Relaxed surfaces of Cs3AgO (Pm-3m)

Miller indices refer to the conventional cell with roughly a = 5.8 Å. A slab's termination, or an adsorbate's site, needn't be the most stable one. Unless it was free, the lattice is the bulk crystal's, which may come from another functional.

A (100) slab (12 Ag, 36 Cs and 12 O atoms), relaxed in r2SCAN with the first 32 atoms held:
60
Lattice="11.7263 0 0 0 11.7263 0 0 0 33.9695" pbc="T T F"
Cs 2.932 0 14.053
Cs 8.795 0 14.053
Cs 0 2.932 14.053
O 2.932 2.932 14.053
Cs 5.863 2.932 14.053
O 8.795 2.932 14.053
Cs 2.932 5.863 14.053
Cs 8.795 5.863 14.053
Cs 0 8.795 14.053
O 2.932 8.795 14.053
Cs 5.863 8.795 14.053
O 8.795 8.795 14.053
Ag 0 0 16.985
Ag 5.863 0 16.985
Cs 2.932 2.932 16.985
Cs 8.795 2.932 16.985
Ag 0 5.863 16.985
Ag 5.863 5.863 16.985
Cs 2.932 8.795 16.985
Cs 8.795 8.795 16.985
Cs 2.932 0 19.916
Cs 8.795 0 19.916
Cs 0 2.932 19.916
O 2.932 2.932 19.916
Cs 5.863 2.932 19.916
O 8.795 2.932 19.916
Cs 2.932 5.863 19.916
Cs 8.795 5.863 19.916
Cs 0 8.795 19.916
O 2.932 8.795 19.916
Cs 5.863 8.795 19.916
O 8.795 8.795 19.916
Cs 7.48 6.974 7.796
Cs 0.303 7.114 8.147
Cs 10.694 10.577 8.052
O 9.521 8.212 8.378
Cs 2.859 11.503 8.444
O 1.45 9.509 8.707
Cs 2.814 8.596 11.094
Cs 8.871 8.852 11.134
Ag 5.774 0.062 11.24
Ag 5.907 5.788 11.267
Ag 0.074 0.207 11.352
Cs 8.821 2.936 11.368
Cs 2.93 2.995 11.399
Ag 0.01 5.686 11.537
Ag 5.874 11.549 22.432
Ag 5.937 6.07 22.618
Cs 2.957 8.799 22.601
Cs 8.793 8.858 22.571
Ag 11.637 5.925 22.729
Ag 0.044 11.651 22.703
Cs 3.008 2.989 22.835
Cs 8.677 2.733 22.875
O 7.313 3.646 25.262
Cs 8.722 5.64 25.525
O 3.658 2.349 25.591
Cs 6.166 1.25 25.822
Cs 4.831 4.714 25.917
Cs 1.617 1.111 26.173
